Relaxed surfaces of CoV3Mn2O8 (R-3m)

Miller indices refer to the conventional cell with roughly a = 6.0 Å, c = 14.9 Å. A slab's termination, or an adsorbate's site, needn't be the most stable one. Unless it was free, the lattice is the bulk crystal's, which may come from another functional.

A (0001) slab with O added as an adsorbate (4 Co, 8 Mn, 33 O and 12 V atoms, net moment 2 μB), relaxed in RPBE with the first 39 atoms held:
57
Lattice="6.0851 0 0 0 10.3145 0 0 0 24.4886" pbc="T T F"
Co 0.15 0.123 6.544
Mn 3.211 1.915 6.826
Mn 0.062 6.831 6.879
O 4.659 0.801 7.38
O 1.592 0.951 7.379
O 4.467 6.027 7.381
O 6.014 8.718 7.377
O 6.022 3.489 7.461
O 2.98 3.666 7.46
O 1.653 5.989 7.49
O 2.986 8.631 7.461
V 4.462 4.452 8.426
V 3.035 6.913 8.448
V 1.493 9.538 8.444
V 0.043 1.851 8.537
V 1.397 4.292 8.518
V 4.42 9.394 8.596
O 6.029 0.052 9.605
O 1.448 2.659 9.649
O 4.718 2.759 9.575
O 6.021 5.115 9.603
O 2.987 5.209 9.605
O 4.49 7.817 9.649
O 1.675 7.916 9.575
O 2.979 10.273 9.603
Mn 3.144 1.799 10.366
Mn 0.102 6.956 10.366
Co 0.088 3.56 10.994
Co 3.13 8.717 10.994
Mn 0.102 0.164 11.623
Mn 3.144 5.321 11.623
O 1.448 4.461 12.34
O 4.49 9.618 12.34
O 2.987 1.911 12.383
O 6.021 2.005 12.386
O 4.718 4.361 12.414
O 6.029 7.068 12.383
O 2.979 7.162 12.386
O 1.675 9.519 12.414
V 3.067 0.114 13.442
V 1.366 2.87 13.392
V 6.062 5.356 13.536
V 1.432 7.814 13.55
V 4.469 8.024 13.513
V 4.527 2.704 13.568
O 1.56 1.078 14.498
O 6.014 3.64 14.52
O 4.703 6.299 14.506
O 3.006 8.759 14.512
O 6.032 8.751 14.49
O 4.644 0.979 14.6
O 2.964 3.492 14.647
O 1.435 6.257 14.59
Mn 3.112 5.403 15.102
Mn 0.154 0.067 15.358
Co 3.12 1.716 15.466
O 0.688 0.23 16.891

A (0001) slab with CO added as an adsorbate (1 C, 4 Co, 8 Mn, 33 O and 12 V atoms, net moment 0.2 μB), relaxed in RPBE with the first 39 atoms held:
58
Lattice="6.0851 0 0 0 10.3145 0 0 0 24.4886" pbc="T T F"
Co 0.15 0.123 6.544
Mn 3.211 1.915 6.826
Mn 0.062 6.831 6.879
O 4.659 0.801 7.38
O 1.592 0.951 7.379
O 4.467 6.027 7.381
O 6.014 8.718 7.377
O 6.022 3.489 7.461
O 2.98 3.666 7.46
O 1.653 5.989 7.49
O 2.986 8.631 7.461
V 4.462 4.452 8.426
V 3.035 6.913 8.448
V 1.493 9.538 8.444
V 0.043 1.851 8.537
V 1.397 4.292 8.518
V 4.42 9.394 8.596
O 6.029 0.052 9.605
O 1.448 2.659 9.649
O 4.718 2.759 9.575
O 6.021 5.115 9.603
O 2.987 5.209 9.605
O 4.49 7.817 9.649
O 1.675 7.916 9.575
O 2.979 10.273 9.603
Mn 3.144 1.799 10.366
Mn 0.102 6.956 10.366
Co 0.088 3.56 10.994
Co 3.13 8.717 10.994
Mn 0.102 0.164 11.623
Mn 3.144 5.321 11.623
O 1.448 4.461 12.34
O 4.49 9.618 12.34
O 2.987 1.911 12.383
O 6.021 2.005 12.386
O 4.718 4.361 12.414
O 6.029 7.068 12.383
O 2.979 7.162 12.386
O 1.675 9.519 12.414
V 3.077 0.112 13.44
V 1.395 2.88 13.397
V 6.056 5.341 13.532
V 4.457 7.983 13.478
V 4.506 2.709 13.56
V 1.418 7.81 13.586
O 6.029 3.619 14.519
O 4.691 6.28 14.497
O 6.023 8.675 14.5
O 2.979 8.775 14.505
O 1.712 1.162 14.601
O 2.978 3.521 14.571
O 1.44 6.251 14.6
O 4.473 1.078 14.653
Mn 0.102 0.18 15.071
Mn 3.108 5.391 15.124
Co 2.996 1.927 15.893
C 3.675 2.336 17.469
O 4.111 2.59 18.522

A (0001) slab (4 Co, 8 Mn, 32 O and 12 V atoms), relaxed in RPBE with the first 39 atoms held:
56
Lattice="6.0851 0 0 0 10.3145 0 0 0 24.4886" pbc="T T F"
Co 0.15 0.123 6.544
Mn 3.211 1.915 6.826
Mn 0.062 6.831 6.879
O 4.659 0.801 7.38
O 1.592 0.951 7.379
O 4.467 6.027 7.381
O 6.014 8.718 7.377
O 6.022 3.489 7.461
O 2.98 3.666 7.46
O 1.653 5.989 7.49
O 2.986 8.631 7.461
V 4.462 4.452 8.426
V 3.035 6.913 8.448
V 1.493 9.538 8.444
V 0.043 1.851 8.537
V 1.397 4.292 8.518
V 4.42 9.394 8.596
O 6.029 0.052 9.605
O 1.448 2.659 9.649
O 4.718 2.759 9.575
O 6.021 5.115 9.603
O 2.987 5.209 9.605
O 4.49 7.817 9.649
O 1.675 7.916 9.575
O 2.979 10.273 9.603
Mn 3.144 1.799 10.366
Mn 0.102 6.956 10.366
Co 0.088 3.56 10.994
Co 3.13 8.717 10.994
Mn 0.102 0.164 11.623
Mn 3.144 5.321 11.623
O 1.448 4.461 12.34
O 4.49 9.618 12.34
O 2.987 1.911 12.383
O 6.021 2.005 12.386
O 4.718 4.361 12.414
O 6.029 7.068 12.383
O 2.979 7.162 12.386
O 1.675 9.519 12.414
V 1.378 2.886 13.393
V 3.086 0.113 13.453
V 4.536 2.739 13.542
V 6.078 5.365 13.541
V 4.439 7.987 13.472
V 1.418 7.827 13.561
O 6.025 3.65 14.527
O 4.696 6.288 14.5
O 6.02 8.613 14.529
O 2.982 8.787 14.528
O 4.637 1.013 14.61
O 1.62 1.163 14.611
O 2.969 3.56 14.613
O 1.425 6.251 14.607
Mn 3.105 5.446 15.111
Mn 0.171 0.05 15.159
Co 3.195 1.84 15.445
